Relaxed point defects in MgIrCo (Cmcm)

Each is one defect in a periodic cell, named by the atoms that it adds and removes. Nearby atoms may have rearranged, and its site needn't be the most stable one. Unless it was free, the lattice is the bulk crystal's, which may come from another functional.

One Mg vacancy (Co16Ir16Mg15, net moment 0.6 μB), relaxed in PBEsol:
47
Lattice="9.51 0 0 -4.755 0 -8.2417 4.755 8.6212 0" pbc="T T T"
Ir -2.355 4.31 -8.237
Ir 2.355 4.31 -8.237
Mg 0 2.861 -7.703
Mg 2.387 7.185 -7.707
Mg 7.123 7.185 -7.707
Co -1.215 0.694 -6.19
Co 1.215 0.694 -6.19
Co 3.541 0.707 -6.196
Co 5.969 0.707 -6.196
Ir 2.368 2.765 -6.195
Ir 7.142 2.765 -6.195
Co 1.157 5.016 -6.166
Co 3.59 4.999 -6.192
Co 5.92 4.999 -6.192
Co 8.353 5.016 -6.166
Ir 4.755 7.07 -6.191
Ir 9.51 7.079 -6.173
Mg 4.755 2.86 -4.799
Mg 0 2.868 -4.678
Mg 2.379 7.185 -4.669
Mg 7.131 7.185 -4.669
Ir 0 0.003 -4.122
Ir 4.755 0.012 -4.121
Ir 2.38 4.306 -4.122
Ir 7.13 4.306 -4.122
Mg 2.386 1.449 -3.572
Mg 7.124 1.449 -3.572
Mg 4.755 5.739 -3.581
Mg 9.51 5.753 -3.559
Ir 0 1.55 -2.063
Ir 4.755 1.554 -2.057
Co 1.166 3.607 -2.062
Co 3.594 3.61 -2.065
Co 5.916 3.61 -2.065
Co 8.344 3.607 -2.062
Ir 2.372 5.858 -2.058
Ir 7.138 5.858 -2.058
Co 3.534 7.925 -2.064
Co 5.976 7.925 -2.064
Co 8.294 7.929 -2.058
Co 10.726 7.929 -2.058
Mg 2.28 1.508 -0.5
Mg 7.23 1.508 -0.5
Mg 9.51 5.624 -0.499
Mg 4.755 5.743 -0.539
Ir 4.755 0.009 -0.011
Ir 4.755 8.591 -0.01
